Relaxed structures: Fm-3m LiH(100) on F-43m CdTe(100)

5 cells of LiH(100) on 2 of CdTe(100), with [031] along [001]; the film is strained by +3.4% and +3.4% in the plane and −1.4% along its normal. The learned potential PET-MAD placed the film on the substrate, for up to three pairs of terminations. DFT then relaxed up to 6 Å on each side of the interface, with the rest of the substrate held and the rest of the film rigid, and the same atoms of each slab alone.

The interface (14 Cd, 45 H, 45 Li and 14 Te atoms), relaxed in r2SCAN+rVV10:
118
Lattice="4.6152 4.6152 0 -4.6152 4.6152 0 0 0 51.84" pbc="T T F"
Te -0.323 2.311 6.794
Cd 2.305 2.304 6.758
Te 0.319 6.923 6.79
Cd 0 0.001 8.47
Cd 0 4.618 8.474
Te -2.309 4.63 10.12
Te 2.308 4.602 10.12
Cd -2.308 2.308 11.745
Cd 2.308 2.308 11.745
Te 0 2.308 13.377
Te 0 6.923 13.377
Cd 0 0 15.009
Cd 0 4.615 15.009
Te -2.308 4.615 16.641
Te 2.308 4.615 16.641
Cd -2.308 2.308 18.272
Cd 2.308 2.308 18.272
Te 0 2.308 19.904
Te 0 6.923 19.904
Cd 0 0 21.536
Cd 0 4.615 21.536
Te -2.298 4.597 23.144
Te 2.296 4.634 23.142
Cd 2.299 2.309 24.717
Cd 2.299 6.921 24.785
Te 0.022 2.023 26.396
Te -0.039 7.211 26.396
Cd -0.042 4.617 27.164
H -0.109 4.623 29.139
Li 0.813 2.636 29.335
Li 4.512 4.619 29.274
Li -1.028 6.598 29.336
H 2.617 3.743 29.381
H -2.83 5.502 29.401
H -1.068 1.88 29.533
Li -2.057 3.636 29.501
Li 1.839 5.621 29.505
H 0.848 7.37 29.552
Li -0.986 1.853 31.399
H 0.812 2.792 31.363
H -1.919 3.734 31.405
Li 2.647 3.711 31.355
Li -0.109 4.623 31.435
H 4.504 4.625 31.393
Li -2.864 5.535 31.358
H 1.705 5.512 31.404
H -1.031 6.456 31.366
Li 0.766 7.396 31.404
H -1.032 1.856 33.367
Li 0.826 2.772 33.359
Li -1.958 3.701 33.361
H 2.657 3.695 33.362
H -0.109 4.624 33.368
Li 4.505 4.625 33.351
Li 1.74 5.546 33.361
H -2.876 5.552 33.363
Li -1.045 6.475 33.36
H 0.813 7.392 33.367
Li -1.032 1.855 35.339
H 0.814 2.778 35.339
H -1.956 3.701 35.339
Li 2.66 3.701 35.339
Li -0.109 4.624 35.339
H 4.506 4.624 35.339
Li -2.878 5.547 35.339
H 1.737 5.547 35.339
H -1.032 6.47 35.339
Li 0.814 7.393 35.339
H -1.032 1.855 37.307
Li 0.814 2.778 37.307
Li -1.956 3.701 37.307
H 2.66 3.701 37.307
H -0.109 4.624 37.307
Li 4.506 4.624 37.307
H -2.878 5.547 37.307
Li 1.737 5.547 37.307
Li -1.032 6.47 37.307
H 0.814 7.393 37.307
Li -1.032 1.855 39.274
H 0.814 2.778 39.274
H -1.956 3.701 39.274
Li 2.66 3.701 39.274
Li -0.109 4.624 39.274
H 4.506 4.624 39.274
Li -2.878 5.547 39.274
H 1.737 5.547 39.274
H -1.032 6.47 39.274
Li 0.814 7.393 39.274
H -1.032 1.855 41.241
Li 0.814 2.778 41.241
Li -1.956 3.701 41.241
H 2.66 3.701 41.241
H -0.109 4.624 41.241
Li 4.506 4.624 41.241
H -2.878 5.547 41.241
Li 1.737 5.547 41.241
Li -1.032 6.47 41.241
H 0.814 7.393 41.241
Li -1.027 1.86 43.203
H 0.813 2.78 43.194
H -1.956 3.703 43.194
Li 2.665 3.706 43.203
Li -0.104 4.629 43.203
H 4.506 4.626 43.194
H 1.736 5.549 43.194
Li -2.873 5.553 43.203
H -1.033 6.472 43.194
Li 0.819 7.399 43.203
Li 0.814 2.779 45.111
Li -1.955 3.702 45.111
Li 4.506 4.625 45.111
Li 1.737 5.548 45.111
Li -1.032 6.471 45.111
H -1.03 1.858 45.178
H 2.662 3.704 45.178
H -0.108 4.627 45.178
H -2.877 5.55 45.178
H 0.816 7.396 45.178

The strained slab of Fm-3m LiH(100) alone (45 H and 45 Li atoms), relaxed in r2SCAN+rVV10:
90
Lattice="4.6152 4.6152 0 -4.6152 4.6152 0 0 0 28.8" pbc="T T F"
H -1.036 1.858 6.512
H 2.656 3.704 6.512
H -0.113 4.628 6.512
H -2.882 5.55 6.512
H 0.81 7.397 6.512
Li 0.81 2.78 6.566
Li -1.959 3.704 6.566
Li 4.502 4.627 6.566
Li 1.733 5.55 6.566
Li -1.036 6.473 6.566
Li -1.037 1.857 8.487
H 0.81 2.781 8.493
H -1.959 3.704 8.493
Li 2.655 3.703 8.487
Li -0.114 4.626 8.487
H 4.502 4.627 8.493
Li -2.883 5.549 8.487
H 1.733 5.55 8.493
H -1.036 6.473 8.493
Li 0.809 7.396 8.487
H -1.036 1.857 10.454
Li 0.809 2.779 10.453
Li -1.96 3.702 10.453
H 2.657 3.703 10.454
H -0.112 4.626 10.454
Li 4.502 4.625 10.453
H -2.882 5.549 10.454
Li 1.732 5.548 10.453
Li -1.037 6.471 10.453
H 0.811 7.395 10.454
Li -1.036 1.856 12.413
H 0.81 2.779 12.413
H -1.959 3.702 12.413
Li 2.656 3.702 12.413
Li -0.113 4.625 12.413
H 4.502 4.625 12.413
Li -2.882 5.548 12.413
H 1.733 5.548 12.413
H -1.036 6.471 12.413
Li 0.81 7.394 12.413
H -1.036 1.856 14.38
Li 0.81 2.779 14.38
Li -1.959 3.702 14.38
H 2.656 3.702 14.38
H -0.113 4.625 14.38
Li 4.502 4.625 14.38
H -2.882 5.548 14.38
Li 1.733 5.548 14.38
Li -1.036 6.471 14.38
H 0.81 7.394 14.38
Li -1.036 1.856 16.348
H 0.81 2.779 16.348
H -1.959 3.702 16.348
Li 2.656 3.702 16.348
Li -0.113 4.625 16.348
H 4.502 4.625 16.348
Li -2.882 5.548 16.348
H 1.733 5.548 16.348
H -1.036 6.471 16.348
Li 0.81 7.394 16.348
H -1.036 1.856 18.315
Li 0.81 2.779 18.315
Li -1.959 3.702 18.315
H 2.656 3.702 18.315
H -0.113 4.625 18.315
Li 4.502 4.625 18.315
H -2.882 5.548 18.315
Li 1.733 5.548 18.315
Li -1.036 6.471 18.315
H 0.81 7.394 18.315
Li -1.03 1.861 20.277
H 0.81 2.78 20.267
H -1.959 3.703 20.267
Li 2.662 3.707 20.277
Li -0.107 4.63 20.277
H 4.502 4.626 20.267
H 1.733 5.549 20.267
Li -2.876 5.553 20.277
H -1.036 6.473 20.267
Li 0.816 7.399 20.277
Li 0.81 2.78 22.184
Li -1.959 3.703 22.184
Li 4.503 4.626 22.184
Li 1.734 5.549 22.184
Li -1.036 6.472 22.184
H -1.034 1.859 22.252
H 2.658 3.705 22.252
H -0.111 4.628 22.252
H -2.88 5.551 22.252
H 0.812 7.397 22.252

The interface (14 Cd, 45 H, 45 Li and 14 Te atoms), relaxed in r2SCAN+rVV10:
118
Lattice="4.6152 4.6152 0 -4.6152 4.6152 0 0 0 56" pbc="T T F"
Te -0.024 2.299 7.022
Cd 0.002 0.595 9.092
Cd 0.013 4.02 9.083
Te -2.304 4.622 10.606
Te 2.309 4.622 10.618
Cd -2.283 6.926 12.262
Cd 2.286 6.935 12.264
Te 0 2.308 13.884
Te 0 6.923 13.884
Cd 0 0 15.516
Cd 0 4.615 15.516
Te -2.308 4.615 17.148
Te 2.308 4.615 17.148
Cd -2.308 2.308 18.779
Cd 2.308 2.308 18.779
Te 0 2.308 20.411
Te 0 6.923 20.411
Cd 0 0 22.043
Cd 0 4.615 22.043
Te -2.308 4.615 23.674
Te 2.308 4.615 23.674
Cd -2.287 6.942 25.293
Cd 2.29 6.904 25.291
Te 0.001 2.304 26.906
Te 0.003 6.922 26.955
Cd -0.597 4.586 28.449
Cd -4.008 4.637 28.454
Te -2.299 4.634 30.528
Li 0.018 2.344 33.311
Li -2.752 3.243 33.285
H 1.855 3.274 33.25
H -0.889 4.195 33.3
Li 3.712 4.191 33.32
H -3.69 5.109 33.301
Li 0.94 5.113 33.319
H 2.797 6.029 33.252
Li -1.827 6.059 33.285
H 0.018 6.959 33.258
Li 1.862 3.265 35.244
Li -0.911 4.192 35.245
Li -3.668 5.111 35.246
Li 2.79 6.038 35.244
Li 0.018 6.959 35.241
H 0.018 2.344 35.254
H -2.751 3.261 35.251
H 3.705 4.187 35.252
H 0.947 5.116 35.251
H -1.828 6.043 35.251
Li 0.018 2.344 37.221
Li -2.752 3.266 37.221
H 1.864 3.268 37.224
H -0.905 4.191 37.224
Li 3.71 4.19 37.221
H -3.674 5.112 37.224
Li 0.942 5.114 37.22
Li -1.827 6.038 37.221
H 2.788 6.036 37.224
H 0.018 6.96 37.224
H 0.018 2.344 39.201
H -2.751 3.267 39.201
Li 1.865 3.267 39.201
Li -0.905 4.19 39.201
H 3.711 4.19 39.201
Li -3.674 5.114 39.201
H 0.941 5.114 39.201
H -1.828 6.036 39.201
Li 2.788 6.036 39.201
Li 0.019 6.96 39.201
Li 0.018 2.344 41.168
Li -2.751 3.267 41.168
H 1.865 3.267 41.168
H -0.905 4.19 41.168
Li 3.711 4.19 41.168
H -3.674 5.114 41.168
Li 0.941 5.114 41.168
Li -1.828 6.036 41.168
H 2.788 6.036 41.168
H 0.019 6.96 41.168
H 0.018 2.344 43.136
H -2.751 3.267 43.136
Li 1.865 3.267 43.136
Li -0.905 4.19 43.136
H 3.711 4.19 43.136
Li -3.674 5.114 43.136
H 0.941 5.114 43.136
H -1.828 6.036 43.136
Li 2.788 6.036 43.136
Li 0.019 6.96 43.136
Li 0.018 2.344 45.103
Li -2.751 3.267 45.103
H 1.865 3.267 45.103
H -0.905 4.19 45.103
Li 3.711 4.19 45.103
H -3.674 5.114 45.103
Li 0.941 5.114 45.103
Li -1.828 6.036 45.103
H 2.788 6.036 45.103
H 0.019 6.96 45.103
H 0.018 2.346 47.055
H -2.751 3.269 47.055
Li 1.87 3.273 47.065
Li -0.899 4.196 47.065
H 3.71 4.192 47.055
Li -3.668 5.119 47.065
H 0.941 5.115 47.055
H -1.828 6.038 47.055
Li 2.793 6.042 47.065
Li 0.024 6.965 47.065
Li 0.019 2.345 48.972
Li -2.75 3.268 48.972
H 1.867 3.271 49.04
H -0.903 4.194 49.04
Li 3.711 4.191 48.972
H -3.672 5.117 49.04
Li 0.942 5.114 48.972
Li -1.827 6.037 48.972
H 2.79 6.04 49.04
H 0.02 6.963 49.04
